Relaxed structures from a DFT study of the reaction SiH3* → SiH2* + H* (decomposition of an adsorbed fragment; the group's H moves to a surface Si atom that is bonded to its site, and its Si atom bonds to a surface Si atom that is bonded to its site) at neighbouring atoms of two dimers in one row (Si-SiH3 and Si-H) on otherwise clean Si(001)-2×1

They can include metastable forms and reference structures, such as a clean host or a free molecule. Learned potentials proposed many of the starting structures, and made any amorphous part.

A slab (H36Si113), relaxed in r2SCAN+rVV10 with the first 64 atoms held:
149
Lattice="15.3748 0 0 0 15.3748 0 0 0 25" pbc="T T F"
H 1.922 0.789 6
H 5.766 0.789 6
H 9.609 0.789 6
H 13.453 0.789 6
H 1.922 3.055 6
H 5.766 3.055 6
H 9.609 3.055 6
H 13.453 3.055 6
H 1.922 4.633 6
H 5.766 4.633 6
H 9.609 4.633 6
H 13.453 4.633 6
H 1.922 6.899 6
H 5.766 6.899 6
H 9.609 6.899 6
H 13.453 6.899 6
H 1.922 8.476 6
H 5.766 8.476 6
H 9.609 8.476 6
H 13.453 8.476 6
H 1.922 10.742 6
H 5.766 10.742 6
H 9.609 10.742 6
H 13.453 10.742 6
H 1.922 12.32 6
H 5.766 12.32 6
H 9.609 12.32 6
H 13.453 12.32 6
H 1.922 14.586 6
H 5.766 14.586 6
H 9.609 14.586 6
H 13.453 14.586 6
Si 1.922 1.922 6.968
Si 5.766 1.922 6.968
Si 9.609 1.922 6.968
Si 13.453 1.922 6.968
Si 1.922 5.766 6.968
Si 5.766 5.766 6.968
Si 9.609 5.766 6.968
Si 13.453 5.766 6.968
Si 1.922 9.609 6.968
Si 5.766 9.609 6.968
Si 9.609 9.609 6.968
Si 13.453 9.609 6.968
Si 1.922 13.453 6.968
Si 5.766 13.453 6.968
Si 9.609 13.453 6.968
Si 13.453 13.453 6.968
Si 0 1.922 8.327
Si 3.844 1.922 8.327
Si 7.687 1.922 8.327
Si 11.531 1.922 8.327
Si 0 5.766 8.327
Si 3.844 5.766 8.327
Si 7.687 5.766 8.327
Si 11.531 5.766 8.327
Si 0 9.609 8.327
Si 3.844 9.609 8.327
Si 7.687 9.609 8.327
Si 11.531 9.609 8.327
Si 0 13.453 8.327
Si 3.844 13.453 8.327
Si 7.687 13.453 8.327
Si 11.531 13.453 8.327
Si 3.864 -0.001 9.688
Si 7.627 -0.001 9.686
Si 11.542 0.002 9.689
Si 15.31 0.001 9.681
Si 3.898 3.841 9.675
Si 7.664 3.845 9.68
Si 11.589 3.844 9.682
Si 15.358 3.842 9.681
Si 3.861 7.688 9.683
Si 7.629 7.69 9.682
Si 11.552 7.689 9.682
Si 15.314 7.689 9.679
Si 3.91 11.533 9.678
Si 7.681 11.525 9.698
Si 11.591 11.527 9.689
Si 15.363 11.533 9.684
Si 1.89 -0.001 10.939
Si 1.949 3.842 10.94
Si 9.63 3.837 10.94
Si 1.892 7.689 10.94
Si 9.587 7.708 10.94
Si 1.958 11.536 10.939
Si 9.651 11.522 10.977
Si 9.578 15.362 10.954
Si 13.423 0 11.139
Si 5.781 3.83 11.126
Si 13.482 3.837 11.133
Si 5.739 7.695 11.136
Si 13.43 7.694 11.136
Si 5.789 11.542 11.137
Si 13.486 11.542 11.136
Si 5.741 15.366 11.148
Si 9.613 5.777 12.238
Si 1.916 1.921 12.266
Si 9.604 1.922 12.275
Si 1.915 5.766 12.264
Si 1.925 9.613 12.263
Si 9.603 9.586 12.316
Si 1.924 13.455 12.272
Si 9.59 13.451 12.289
Si 5.761 1.92 12.55
Si 5.73 5.755 12.514
Si 13.468 5.764 12.528
Si 5.754 9.62 12.54
Si 13.47 9.621 12.538
Si 13.449 1.921 12.55
Si 5.785 13.45 12.568
Si 13.446 13.459 12.551
Si 7.763 5.787 13.731
Si 0.102 1.812 13.805
Si 7.781 1.793 13.815
Si 3.731 2.026 13.799
Si 11.421 2.025 13.801
Si 3.726 5.654 13.801
Si 11.436 5.663 13.758
Si 0.104 5.869 13.804
Si 0.115 9.509 13.797
Si 3.736 9.725 13.801
Si 7.774 9.655 13.784
Si 11.475 9.77 13.83
Si 3.745 13.345 13.803
Si 11.42 13.357 13.804
Si 7.819 13.485 13.814
Si 0.101 13.564 13.802
Si 0.987 3.839 14.539
Si 8.698 3.805 14.532
Si 2.855 7.692 14.529
Si 10.723 7.724 14.545
Si 0.991 11.539 14.538
Si 2.849 15.369 14.535
Si 10.524 15.371 14.532
Si 8.379 7.702 14.959
Si 8.444 11.55 15.019
Si 10.92 3.862 15.241
Si 8.305 15.341 15.234
Si 0.626 -0.001 15.265
Si 3.212 3.839 15.261
Si 0.631 7.691 15.254
Si 3.214 11.535 15.264
Si 10.875 11.562 15.262
H 7.809 11.529 16.372
Si 7.759 7.576 17.209
H 6.275 7.581 17.283
H 8.273 6.311 17.793
H 8.297 8.733 17.965

A slab (H36Si113), relaxed in r2SCAN+rVV10 with the first 64 atoms held:
149
Lattice="15.3748 0 0 0 15.3748 0 0 0 25" pbc="T T F"
H 1.922 0.789 6
H 5.766 0.789 6
H 9.609 0.789 6
H 13.453 0.789 6
H 1.922 3.055 6
H 5.766 3.055 6
H 9.609 3.055 6
H 13.453 3.055 6
H 1.922 4.633 6
H 5.766 4.633 6
H 9.609 4.633 6
H 13.453 4.633 6
H 1.922 6.899 6
H 5.766 6.899 6
H 9.609 6.899 6
H 13.453 6.899 6
H 1.922 8.476 6
H 5.766 8.476 6
H 9.609 8.476 6
H 13.453 8.476 6
H 1.922 10.742 6
H 5.766 10.742 6
H 9.609 10.742 6
H 13.453 10.742 6
H 1.922 12.32 6
H 5.766 12.32 6
H 9.609 12.32 6
H 13.453 12.32 6
H 1.922 14.586 6
H 5.766 14.586 6
H 9.609 14.586 6
H 13.453 14.586 6
Si 1.922 1.922 6.968
Si 5.766 1.922 6.968
Si 9.609 1.922 6.968
Si 13.453 1.922 6.968
Si 1.922 5.766 6.968
Si 5.766 5.766 6.968
Si 9.609 5.766 6.968
Si 13.453 5.766 6.968
Si 1.922 9.609 6.968
Si 5.766 9.609 6.968
Si 9.609 9.609 6.968
Si 13.453 9.609 6.968
Si 1.922 13.453 6.968
Si 5.766 13.453 6.968
Si 9.609 13.453 6.968
Si 13.453 13.453 6.968
Si 0 1.922 8.327
Si 3.844 1.922 8.327
Si 7.687 1.922 8.327
Si 11.531 1.922 8.327
Si 0 5.766 8.327
Si 3.844 5.766 8.327
Si 7.687 5.766 8.327
Si 11.531 5.766 8.327
Si 0 9.609 8.327
Si 3.844 9.609 8.327
Si 7.687 9.609 8.327
Si 11.531 9.609 8.327
Si 0 13.453 8.327
Si 3.844 13.453 8.327
Si 7.687 13.453 8.327
Si 11.531 13.453 8.327
Si 3.864 -0.001 9.689
Si 7.627 -0.001 9.686
Si 11.543 0.002 9.689
Si 15.31 0.001 9.682
Si 3.899 3.841 9.674
Si 7.664 3.845 9.68
Si 11.589 3.844 9.683
Si 15.357 3.842 9.681
Si 3.861 7.688 9.682
Si 7.63 7.69 9.682
Si 11.552 7.689 9.682
Si 15.314 7.688 9.679
Si 3.909 11.533 9.678
Si 7.682 11.525 9.698
Si 11.591 11.528 9.689
Si 15.363 11.533 9.684
Si 1.89 -0.002 10.94
Si 1.949 3.842 10.938
Si 9.63 3.837 10.94
Si 1.893 7.689 10.938
Si 9.588 7.707 10.941
Si 1.957 11.535 10.939
Si 9.651 11.521 10.976
Si 9.578 15.362 10.954
Si 13.423 0.001 11.14
Si 5.781 3.83 11.126
Si 13.481 3.838 11.134
Si 5.739 7.695 11.135
Si 13.43 7.694 11.137
Si 5.789 11.542 11.137
Si 13.486 11.542 11.136
Si 5.741 15.366 11.147
Si 9.615 5.776 12.239
Si 1.918 1.921 12.265
Si 9.603 1.922 12.275
Si 1.918 5.765 12.262
Si 1.925 9.611 12.263
Si 9.604 9.586 12.316
Si 1.924 13.454 12.272
Si 9.59 13.451 12.289
Si 5.761 1.92 12.548
Si 5.731 5.756 12.513
Si 13.467 5.764 12.53
Si 5.755 9.62 12.539
Si 13.469 9.62 12.539
Si 13.448 1.922 12.551
Si 5.786 13.45 12.567
Si 13.446 13.459 12.551
Si 7.763 5.788 13.729
Si 0.102 1.815 13.803
Si 7.78 1.792 13.815
Si 3.733 2.027 13.799
Si 11.418 2.025 13.802
Si 3.728 5.654 13.801
Si 11.436 5.663 13.762
Si 0.108 5.872 13.8
Si 0.114 9.508 13.797
Si 3.737 9.724 13.801
Si 7.775 9.654 13.784
Si 11.474 9.768 13.832
Si 3.746 13.346 13.802
Si 11.42 13.357 13.805
Si 7.82 13.483 13.814
Si 0.101 13.563 13.802
Si 0.991 3.842 14.535
Si 8.693 3.805 14.532
Si 2.856 7.692 14.53
Si 0.991 11.539 14.538
Si 2.853 15.371 14.535
Si 10.523 15.37 14.531
Si 10.724 7.723 14.551
Si 8.379 7.701 14.96
Si 8.444 11.548 15.019
Si 10.914 3.86 15.242
Si 8.304 15.341 15.233
Si 0.629 0.001 15.259
Si 3.216 3.84 15.263
Si 0.631 7.691 15.254
Si 3.215 11.535 15.262
Si 10.876 11.561 15.263
H 7.809 11.528 16.371
H 6.232 7.592 17.234
Si 7.718 7.586 17.198
H 8.215 6.326 17.807
H 8.235 8.75 17.959

A slab (H38Si113), relaxed in r2SCAN+rVV10 with the first 64 atoms held:
151
Lattice="15.3748 0 0 0 15.3748 0 0 0 25" pbc="T T F"
H 1.922 0.789 6
H 5.766 0.789 6
H 9.609 0.789 6
H 13.453 0.789 6
H 1.922 3.055 6
H 5.766 3.055 6
H 9.609 3.055 6
H 13.453 3.055 6
H 1.922 4.633 6
H 5.766 4.633 6
H 9.609 4.633 6
H 13.453 4.633 6
H 1.922 6.899 6
H 5.766 6.899 6
H 9.609 6.899 6
H 13.453 6.899 6
H 1.922 8.476 6
H 5.766 8.476 6
H 9.609 8.476 6
H 13.453 8.476 6
H 1.922 10.742 6
H 5.766 10.742 6
H 9.609 10.742 6
H 13.453 10.742 6
H 1.922 12.32 6
H 5.766 12.32 6
H 9.609 12.32 6
H 13.453 12.32 6
H 1.922 14.586 6
H 5.766 14.586 6
H 9.609 14.586 6
H 13.453 14.586 6
Si 1.922 1.922 6.968
Si 5.766 1.922 6.968
Si 9.609 1.922 6.968
Si 13.453 1.922 6.968
Si 1.922 5.766 6.968
Si 5.766 5.766 6.968
Si 9.609 5.766 6.968
Si 13.453 5.766 6.968
Si 1.922 9.609 6.968
Si 5.766 9.609 6.968
Si 9.609 9.609 6.968
Si 13.453 9.609 6.968
Si 1.922 13.453 6.968
Si 5.766 13.453 6.968
Si 9.609 13.453 6.968
Si 13.453 13.453 6.968
Si 0 1.922 8.327
Si 3.844 1.922 8.327
Si 7.687 1.922 8.327
Si 11.531 1.922 8.327
Si 0 5.766 8.327
Si 3.844 5.766 8.327
Si 7.687 5.766 8.327
Si 11.531 5.766 8.327
Si 0 9.609 8.327
Si 3.844 9.609 8.327
Si 7.687 9.609 8.327
Si 11.531 9.609 8.327
Si 0 13.453 8.327
Si 3.844 13.453 8.327
Si 7.687 13.453 8.327
Si 11.531 13.453 8.327
Si 3.866 0 9.688
Si 7.631 -0.001 9.688
Si 11.545 0.001 9.687
Si 15.315 0.002 9.678
Si 3.903 3.841 9.679
Si 7.673 3.842 9.686
Si 11.59 3.844 9.686
Si 15.354 3.844 9.688
Si 3.862 7.687 9.685
Si 7.634 7.69 9.685
Si 11.555 7.688 9.681
Si 15.315 7.686 9.68
Si 3.903 11.532 9.679
Si 7.662 11.531 9.681
Si 11.583 11.529 9.683
Si 15.355 11.531 9.684
Si 1.893 0.001 10.938
Si 1.951 3.844 10.941
Si 1.892 7.686 10.941
Si 9.594 7.698 10.942
Si 1.95 11.532 10.938
Si 9.625 11.522 10.941
Si 9.637 3.845 10.952
Si 9.584 15.37 10.958
Si 13.429 0.009 11.132
Si 5.79 3.835 11.134
Si 13.476 3.848 11.147
Si 5.743 7.69 11.137
Si 13.432 7.682 11.136
Si 5.785 11.537 11.138
Si 13.473 11.529 11.136
Si 5.743 15.371 11.149
Si 1.92 1.921 12.267
Si 9.612 1.923 12.287
Si 1.919 5.765 12.271
Si 9.645 5.776 12.254
Si 1.92 9.61 12.265
Si 9.61 9.611 12.267
Si 9.577 13.438 12.263
Si 1.92 13.454 12.265
Si 5.751 5.759 12.531
Si 5.759 9.613 12.541
Si 13.454 9.605 12.54
Si 13.466 13.46 12.528
Si 5.767 1.922 12.557
Si 13.453 1.923 12.553
Si 13.442 5.768 12.558
Si 5.773 13.451 12.56
Si 7.796 5.8 13.739
Si 0.107 1.813 13.804
Si 7.792 1.811 13.824
Si 3.734 2.029 13.804
Si 11.433 2.039 13.824
Si 3.735 5.657 13.805
Si 11.405 5.717 13.802
Si 0.1 5.87 13.803
Si 0.103 9.5 13.798
Si 7.801 9.609 13.764
Si 11.416 9.609 13.771
Si 3.734 9.721 13.799
Si 3.736 13.345 13.798
Si 11.428 13.42 13.751
Si 7.812 13.501 13.806
Si 0.106 13.564 13.801
Si 10.504 0.033 14.544
Si 0.988 3.844 14.539
Si 8.724 3.817 14.545
Si 2.854 7.69 14.537
Si 0.984 11.53 14.533
Si 2.849 15.373 14.535
Si 8.423 7.692 15
Si 10.833 7.676 14.989
Si 8.379 11.539 14.99
Si 10.785 11.525 14.997
Si 10.937 3.875 15.244
Si 8.293 15.347 15.239
Si 0.625 0 15.267
Si 3.212 3.843 15.263
Si 0.626 7.686 15.257
Si 3.208 11.533 15.259
H 11.354 7.695 16.388
H 7.86 11.519 16.389
H 11.351 11.554 16.377
H 5.921 7.559 16.889
Si 7.395 7.573 17.095
H 7.792 6.318 17.784
H 7.751 8.735 17.947

A slab (H36Si113), relaxed in r2SCAN+rVV10 with the first 64 atoms held:
149
Lattice="15.3748 0 0 0 15.3748 0 0 0 25" pbc="T T F"
H 1.922 0.789 6
H 5.766 0.789 6
H 9.609 0.789 6
H 13.453 0.789 6
H 1.922 3.055 6
H 5.766 3.055 6
H 9.609 3.055 6
H 13.453 3.055 6
H 1.922 4.633 6
H 5.766 4.633 6
H 9.609 4.633 6
H 13.453 4.633 6
H 1.922 6.899 6
H 5.766 6.899 6
H 9.609 6.899 6
H 13.453 6.899 6
H 1.922 8.476 6
H 5.766 8.476 6
H 9.609 8.476 6
H 13.453 8.476 6
H 1.922 10.742 6
H 5.766 10.742 6
H 9.609 10.742 6
H 13.453 10.742 6
H 1.922 12.32 6
H 5.766 12.32 6
H 9.609 12.32 6
H 13.453 12.32 6
H 1.922 14.586 6
H 5.766 14.586 6
H 9.609 14.586 6
H 13.453 14.586 6
Si 1.922 1.922 6.968
Si 5.766 1.922 6.968
Si 9.609 1.922 6.968
Si 13.453 1.922 6.968
Si 1.922 5.766 6.968
Si 5.766 5.766 6.968
Si 9.609 5.766 6.968
Si 13.453 5.766 6.968
Si 1.922 9.609 6.968
Si 5.766 9.609 6.968
Si 9.609 9.609 6.968
Si 13.453 9.609 6.968
Si 1.922 13.453 6.968
Si 5.766 13.453 6.968
Si 9.609 13.453 6.968
Si 13.453 13.453 6.968
Si 0 1.922 8.327
Si 3.844 1.922 8.327
Si 7.687 1.922 8.327
Si 11.531 1.922 8.327
Si 0 5.766 8.327
Si 3.844 5.766 8.327
Si 7.687 5.766 8.327
Si 11.531 5.766 8.327
Si 0 9.609 8.327
Si 3.844 9.609 8.327
Si 7.687 9.609 8.327
Si 11.531 9.609 8.327
Si 0 13.453 8.327
Si 3.844 13.453 8.327
Si 7.687 13.453 8.327
Si 11.531 13.453 8.327
Si 3.864 0 9.685
Si 7.628 -0.001 9.685
Si 11.544 0.001 9.687
Si 15.315 0.002 9.679
Si 3.901 3.841 9.676
Si 7.67 3.843 9.684
Si 11.588 3.844 9.687
Si 15.353 3.843 9.688
Si 3.863 7.687 9.683
Si 7.64 7.691 9.688
Si 11.555 7.688 9.683
Si 15.316 7.686 9.68
Si 3.904 11.532 9.678
Si 7.667 11.531 9.684
Si 11.583 11.529 9.686
Si 15.357 11.531 9.685
Si 1.894 0 10.939
Si 1.951 3.843 10.939
Si 1.895 7.686 10.939
Si 1.952 11.532 10.94
Si 9.632 3.848 10.952
Si 9.599 7.703 10.954
Si 9.629 11.528 10.953
Si 9.58 15.372 10.954
Si 13.429 0.009 11.133
Si 5.786 3.834 11.128
Si 13.476 3.844 11.148
Si 5.743 7.69 11.133
Si 13.434 7.679 11.138
Si 5.785 11.536 11.134
Si 13.476 11.53 11.137
Si 5.739 15.371 11.143
Si 1.926 1.922 12.265
Si 9.604 1.924 12.281
Si 1.922 5.764 12.268
Si 9.641 5.777 12.263
Si 1.924 9.608 12.265
Si 9.607 9.617 12.288
Si 9.573 13.447 12.271
Si 1.926 13.453 12.268
Si 5.763 1.921 12.548
Si 5.747 5.756 12.522
Si 5.756 9.612 12.536
Si 13.47 9.605 12.538
Si 13.472 13.461 12.53
Si 13.451 1.921 12.557
Si 13.449 5.763 12.559
Si 5.771 13.453 12.554
Si 7.784 5.8 13.738
Si 0.112 1.813 13.801
Si 7.782 1.806 13.816
Si 3.739 2.027 13.804
Si 11.421 2.029 13.818
Si 3.738 5.653 13.802
Si 11.413 5.693 13.802
Si 0.108 5.87 13.802
Si 0.113 9.495 13.803
Si 7.785 9.612 13.768
Si 11.445 9.61 13.78
Si 3.737 9.719 13.799
Si 3.742 13.345 13.802
Si 11.438 13.425 13.759
Si 7.8 13.509 13.802
Si 0.112 13.562 13.804
Si 10.488 0.025 14.543
Si 0.999 3.842 14.534
Si 8.702 3.813 14.537
Si 2.859 7.686 14.535
Si 0.992 11.528 14.535
Si 2.856 15.372 14.538
Si 10.807 7.666 14.913
Si 10.758 11.528 14.942
Si 8.413 7.693 14.995
Si 8.358 11.546 14.984
Si 10.913 3.859 15.24
Si 8.271 15.35 15.246
Si 0.632 0.001 15.263
Si 3.222 3.841 15.267
Si 0.635 7.682 15.265
Si 3.216 11.531 15.261
H 7.85 11.531 16.386
H 5.98 7.58 16.981
Si 7.462 7.583 17.125
H 7.881 6.326 17.798
H 7.863 8.746 17.955

A slab (H36Si113), relaxed in r2SCAN+rVV10 with the first 64 atoms held:
149
Lattice="15.3748 0 0 0 15.3748 0 0 0 25" pbc="T T F"
H 1.922 0.789 6
H 5.766 0.789 6
H 9.609 0.789 6
H 13.453 0.789 6
H 1.922 3.055 6
H 5.766 3.055 6
H 9.609 3.055 6
H 13.453 3.055 6
H 1.922 4.633 6
H 5.766 4.633 6
H 9.609 4.633 6
H 13.453 4.633 6
H 1.922 6.899 6
H 5.766 6.899 6
H 9.609 6.899 6
H 13.453 6.899 6
H 1.922 8.476 6
H 5.766 8.476 6
H 9.609 8.476 6
H 13.453 8.476 6
H 1.922 10.742 6
H 5.766 10.742 6
H 9.609 10.742 6
H 13.453 10.742 6
H 1.922 12.32 6
H 5.766 12.32 6
H 9.609 12.32 6
H 13.453 12.32 6
H 1.922 14.586 6
H 5.766 14.586 6
H 9.609 14.586 6
H 13.453 14.586 6
Si 1.922 1.922 6.968
Si 5.766 1.922 6.968
Si 9.609 1.922 6.968
Si 13.453 1.922 6.968
Si 1.922 5.766 6.968
Si 5.766 5.766 6.968
Si 9.609 5.766 6.968
Si 13.453 5.766 6.968
Si 1.922 9.609 6.968
Si 5.766 9.609 6.968
Si 9.609 9.609 6.968
Si 13.453 9.609 6.968
Si 1.922 13.453 6.968
Si 5.766 13.453 6.968
Si 9.609 13.453 6.968
Si 13.453 13.453 6.968
Si 0 1.922 8.327
Si 3.844 1.922 8.327
Si 7.687 1.922 8.327
Si 11.531 1.922 8.327
Si 0 5.766 8.327
Si 3.844 5.766 8.327
Si 7.687 5.766 8.327
Si 11.531 5.766 8.327
Si 0 9.609 8.327
Si 3.844 9.609 8.327
Si 7.687 9.609 8.327
Si 11.531 9.609 8.327
Si 0 13.453 8.327
Si 3.844 13.453 8.327
Si 7.687 13.453 8.327
Si 11.531 13.453 8.327
Si 3.868 0 9.689
Si 7.645 -0.001 9.693
Si 11.551 0 9.688
Si 15.316 0.002 9.681
Si 3.896 3.843 9.675
Si 7.666 3.843 9.677
Si 11.585 3.843 9.685
Si 15.351 3.843 9.685
Si 3.867 7.687 9.69
Si 7.643 7.689 9.691
Si 11.55 7.687 9.688
Si 15.314 7.686 9.681
Si 3.897 11.531 9.675
Si 7.659 11.531 9.674
Si 11.583 11.532 9.682
Si 15.354 11.531 9.683
Si 1.895 0.001 10.941
Si 1.946 3.844 10.939
Si 9.623 3.844 10.941
Si 1.894 7.686 10.941
Si 1.948 11.531 10.939
Si 9.618 11.529 10.93
Si 9.595 7.697 10.968
Si 9.598 15.365 10.971
Si 13.432 0.006 11.139
Si 5.783 3.843 11.12
Si 13.474 3.844 11.143
Si 5.751 7.689 11.145
Si 13.431 7.681 11.14
Si 5.781 11.531 11.124
Si 13.474 11.532 11.134
Si 5.752 15.372 11.145
Si 1.921 1.923 12.267
Si 9.648 1.928 12.275
Si 1.919 5.764 12.269
Si 9.64 5.759 12.268
Si 1.924 9.609 12.267
Si 9.614 9.63 12.267
Si 9.616 13.432 12.271
Si 1.924 13.452 12.266
Si 5.75 1.934 12.538
Si 5.752 5.752 12.537
Si 5.761 9.62 12.544
Si 13.463 9.61 12.537
Si 5.76 13.443 12.545
Si 13.466 13.454 12.538
Si 13.453 1.926 12.557
Si 13.446 5.76 12.557
Si 0.107 1.817 13.804
Si 7.786 1.903 13.775
Si 3.733 2.036 13.804
Si 11.427 2.019 13.815
Si 3.734 5.654 13.804
Si 11.411 5.674 13.803
Si 7.79 5.776 13.77
Si 0.102 5.87 13.804
Si 0.108 9.5 13.801
Si 7.807 9.642 13.765
Si 11.425 9.637 13.763
Si 3.739 9.721 13.801
Si 3.738 13.341 13.801
Si 7.801 13.42 13.774
Si 11.433 13.425 13.769
Si 0.111 13.561 13.801
Si 2.859 0 14.533
Si 0.992 3.845 14.54
Si 2.858 7.689 14.533
Si 0.99 11.529 14.535
Si 8.79 3.841 14.572
Si 10.796 0.018 14.85
Si 8.422 7.703 14.916
Si 10.862 7.673 14.897
Si 8.49 15.357 14.883
Si 8.418 11.527 15.025
Si 10.823 11.529 15.021
Si 0.637 0.001 15.258
Si 3.217 3.845 15.271
Si 11.001 3.85 15.269
Si 0.634 7.686 15.258
Si 3.213 11.531 15.264
H 7.87 11.526 16.413
H 11.373 11.529 16.408
Si 9.658 7.722 16.88
H 9.643 8.992 17.649
H 9.635 6.524 17.754

A slab (H36Si113), relaxed in r2SCAN+rVV10 with the first 64 atoms held:
149
Lattice="15.3748 0 0 0 15.3748 0 0 0 25" pbc="T T F"
H 1.922 0.789 6
H 5.766 0.789 6
H 9.609 0.789 6
H 13.453 0.789 6
H 1.922 3.055 6
H 5.766 3.055 6
H 9.609 3.055 6
H 13.453 3.055 6
H 1.922 4.633 6
H 5.766 4.633 6
H 9.609 4.633 6
H 13.453 4.633 6
H 1.922 6.899 6
H 5.766 6.899 6
H 9.609 6.899 6
H 13.453 6.899 6
H 1.922 8.476 6
H 5.766 8.476 6
H 9.609 8.476 6
H 13.453 8.476 6
H 1.922 10.742 6
H 5.766 10.742 6
H 9.609 10.742 6
H 13.453 10.742 6
H 1.922 12.32 6
H 5.766 12.32 6
H 9.609 12.32 6
H 13.453 12.32 6
H 1.922 14.586 6
H 5.766 14.586 6
H 9.609 14.586 6
H 13.453 14.586 6
Si 1.922 1.922 6.968
Si 5.766 1.922 6.968
Si 9.609 1.922 6.968
Si 13.453 1.922 6.968
Si 1.922 5.766 6.968
Si 5.766 5.766 6.968
Si 9.609 5.766 6.968
Si 13.453 5.766 6.968
Si 1.922 9.609 6.968
Si 5.766 9.609 6.968
Si 9.609 9.609 6.968
Si 13.453 9.609 6.968
Si 1.922 13.453 6.968
Si 5.766 13.453 6.968
Si 9.609 13.453 6.968
Si 13.453 13.453 6.968
Si 0 1.922 8.327
Si 3.844 1.922 8.327
Si 7.687 1.922 8.327
Si 11.531 1.922 8.327
Si 0 5.766 8.327
Si 3.844 5.766 8.327
Si 7.687 5.766 8.327
Si 11.531 5.766 8.327
Si 0 9.609 8.327
Si 3.844 9.609 8.327
Si 7.687 9.609 8.327
Si 11.531 9.609 8.327
Si 0 13.453 8.327
Si 3.844 13.453 8.327
Si 7.687 13.453 8.327
Si 11.531 13.453 8.327
Si 3.872 0.004 9.696
Si 7.647 0.004 9.706
Si 11.526 0.007 9.708
Si 15.311 0.001 9.681
Si 3.895 3.837 9.666
Si 7.669 3.84 9.675
Si 11.6 3.83 9.671
Si 15.359 3.841 9.684
Si 3.863 7.694 9.676
Si 7.642 7.692 9.68
Si 11.575 7.702 9.665
Si 15.329 7.69 9.672
Si 3.899 11.528 9.683
Si 7.659 11.526 9.687
Si 11.558 11.522 9.703
Si 15.342 11.53 9.689
Si 1.892 -0.001 10.939
Si 1.953 3.842 10.939
Si 9.644 3.805 10.914
Si 1.902 7.687 10.939
Si 9.619 7.73 10.913
Si 1.941 11.531 10.938
Si 9.578 0.024 11.029
Si 9.596 11.503 10.987
Si 13.424 0.003 11.14
Si 5.774 3.828 11.107
Si 13.482 3.838 11.134
Si 5.74 7.705 11.118
Si 13.451 7.694 11.118
Si 5.783 11.522 11.144
Si 13.458 11.526 11.147
Si 5.757 0.009 11.164
Si 9.716 5.768 12.109
Si 1.917 1.921 12.266
Si 1.947 5.764 12.265
Si 1.915 9.61 12.264
Si 9.567 9.581 12.336
Si 9.586 13.433 12.294
Si 1.914 13.452 12.266
Si 9.569 1.971 12.368
Si 5.749 5.763 12.463
Si 13.497 5.772 12.512
Si 13.448 9.596 12.549
Si 13.451 13.454 12.546
Si 5.761 1.947 12.575
Si 13.457 1.925 12.557
Si 5.764 9.599 12.567
Si 5.751 13.444 12.55
Si 7.872 5.77 13.464
Si 11.453 5.777 13.693
Si 0.108 1.811 13.808
Si 3.726 2.037 13.804
Si 11.435 1.965 13.829
Si 3.768 5.659 13.799
Si 0.128 5.871 13.79
Si 0.103 9.492 13.801
Si 11.412 9.58 13.796
Si 3.728 9.722 13.796
Si 3.727 13.343 13.801
Si 7.775 13.42 13.798
Si 11.416 13.42 13.78
Si 0.101 13.558 13.802
Si 7.75 2.035 13.911
Si 7.761 9.53 13.888
Si 2.851 0.002 14.536
Si 0.998 3.841 14.535
Si 2.864 7.685 14.526
Si 0.981 11.526 14.536
Si 8.426 0.014 14.895
Si 10.724 0.001 14.858
Si 10.788 3.922 14.934
Si 8.399 4.073 15.003
Si 8.4 7.484 14.98
Si 10.8 7.629 14.97
Si 8.383 11.5 15.042
Si 10.779 11.504 14.969
Si 3.223 3.851 15.263
Si 0.644 7.678 15.254
Si 3.205 11.53 15.263
Si 0.629 15.37 15.262
H 6.131 5.78 16.388
H 11.348 7.577 16.357
H 7.875 11.546 16.443
Si 7.621 5.79 16.494
H 7.986 5.799 17.94
